Relaxed structures: Pm-3m ScRh3(100) on Pm-3m HoTl(100)

1 cell of ScRh3(100) on 1 of HoTl(100), with [001] along [010]; the film is strained by −4.1% and −4.1% in the plane and +4.7% along its normal. The learned potential PET-MAD placed the film on the substrate, for up to three pairs of terminations. DFT then relaxed up to 6 Å on each side of the interface, with the rest of the substrate held and the rest of the film rigid, and the same atoms of each slab alone.

The interface (4 Ho, 9 Rh, 3 Sc and 4 Tl atoms), relaxed in r2SCAN+rVV10:
20
Lattice="3.7311 0 0 0 3.7311 0 0 0 40.32" pbc="T T F"
Tl 1.867 1.862 7.394
Ho 0.001 0 9.127
Tl 1.872 1.87 10.979
Ho 0 0 12.922
Tl 1.866 1.866 14.788
Ho 3.725 3.727 16.773
Tl 1.857 1.858 18.741
Ho 3.72 3.72 20.801
Rh 3.72 1.851 22.828
Rh 1.854 3.712 22.828
Rh 1.854 1.847 24.857
Sc 3.72 3.713 24.903
Rh 3.72 1.847 26.913
Rh 1.854 3.713 26.912
Rh 1.853 1.847 28.946
Sc 3.72 3.713 28.921
Rh 3.72 1.847 30.956
Rh 1.854 3.711 30.955
Rh 1.857 1.846 32.954
Sc 3.723 3.711 32.997

The slab of Pm-3m HoTl(100) alone (4 Ho and 4 Tl atoms), relaxed in r2SCAN+rVV10:
8
Lattice="3.7311 0 0 0 3.7311 0 0 0 26.88" pbc="T T F"
Tl 1.867 1.862 6.902
Ho 0.001 0 8.635
Tl 1.872 1.87 10.487
Ho 0 0 12.43
Tl 1.866 1.866 14.296
Ho 3.73 3.729 16.208
Tl 1.867 1.866 18.187
Ho 0.001 0 19.887

The strained slab of Pm-3m ScRh3(100) alone (9 Rh and 3 Sc atoms), relaxed in r2SCAN+rVV10:
12
Lattice="3.7311 0 0 0 3.7311 0 0 0 24" pbc="T T F"
Rh 3.717 1.842 6.913
Rh 1.851 3.707 6.913
Rh 1.851 1.842 8.931
Sc 3.717 3.708 8.885
Rh 3.717 1.842 10.931
Rh 1.851 3.708 10.931
Rh 1.851 1.842 12.982
Sc 3.717 3.709 12.957
Rh 3.718 1.842 14.992
Rh 1.851 3.706 14.991
Rh 1.855 1.841 16.99
Sc 3.72 3.706 17.033

The interface (4 Ho, 9 Rh, 3 Sc and 4 Tl atoms), relaxed in r2SCAN+rVV10:
20
Lattice="3.7311 0 0 0 3.7311 0 0 0 40.32" pbc="T T F"
Tl 1.867 1.862 7.255
Ho 0.001 0 8.988
Tl 1.872 1.87 10.84
Ho 0 0 12.783
Tl 1.866 1.866 14.649
Ho 3.727 0.005 16.639
Tl 1.861 1.877 18.618
Ho 3.726 0.012 20.463
Rh 3.723 0.02 23.036
Sc 1.858 1.884 22.962
Rh 1.857 0.021 25.04
Rh 3.722 1.886 25.04
Rh 3.722 0.022 27.099
Sc 1.856 1.887 27.094
Rh 1.857 0.023 29.132
Rh 3.721 1.886 29.132
Rh 3.721 0.024 31.147
Sc 1.857 1.89 31.124
Rh 1.858 0.022 33.102
Rh 3.723 1.885 33.102

The strained slab of Pm-3m ScRh3(100) alone (9 Rh and 3 Sc atoms), relaxed in r2SCAN+rVV10:
12
Lattice="3.7311 0 0 0 3.7311 0 0 0 24" pbc="T T F"
Sc 1.855 1.893 6.761
Rh 3.721 0.027 7.022
Rh 1.855 0.028 8.966
Rh 3.721 1.893 8.966
Rh 3.72 0.027 11.044
Sc 1.855 1.893 10.999
Rh 1.855 0.028 13.062
Rh 3.72 1.892 13.063
Rh 3.72 0.03 15.078
Sc 1.855 1.896 15.055
Rh 1.856 0.028 17.033
Rh 3.722 1.891 17.032
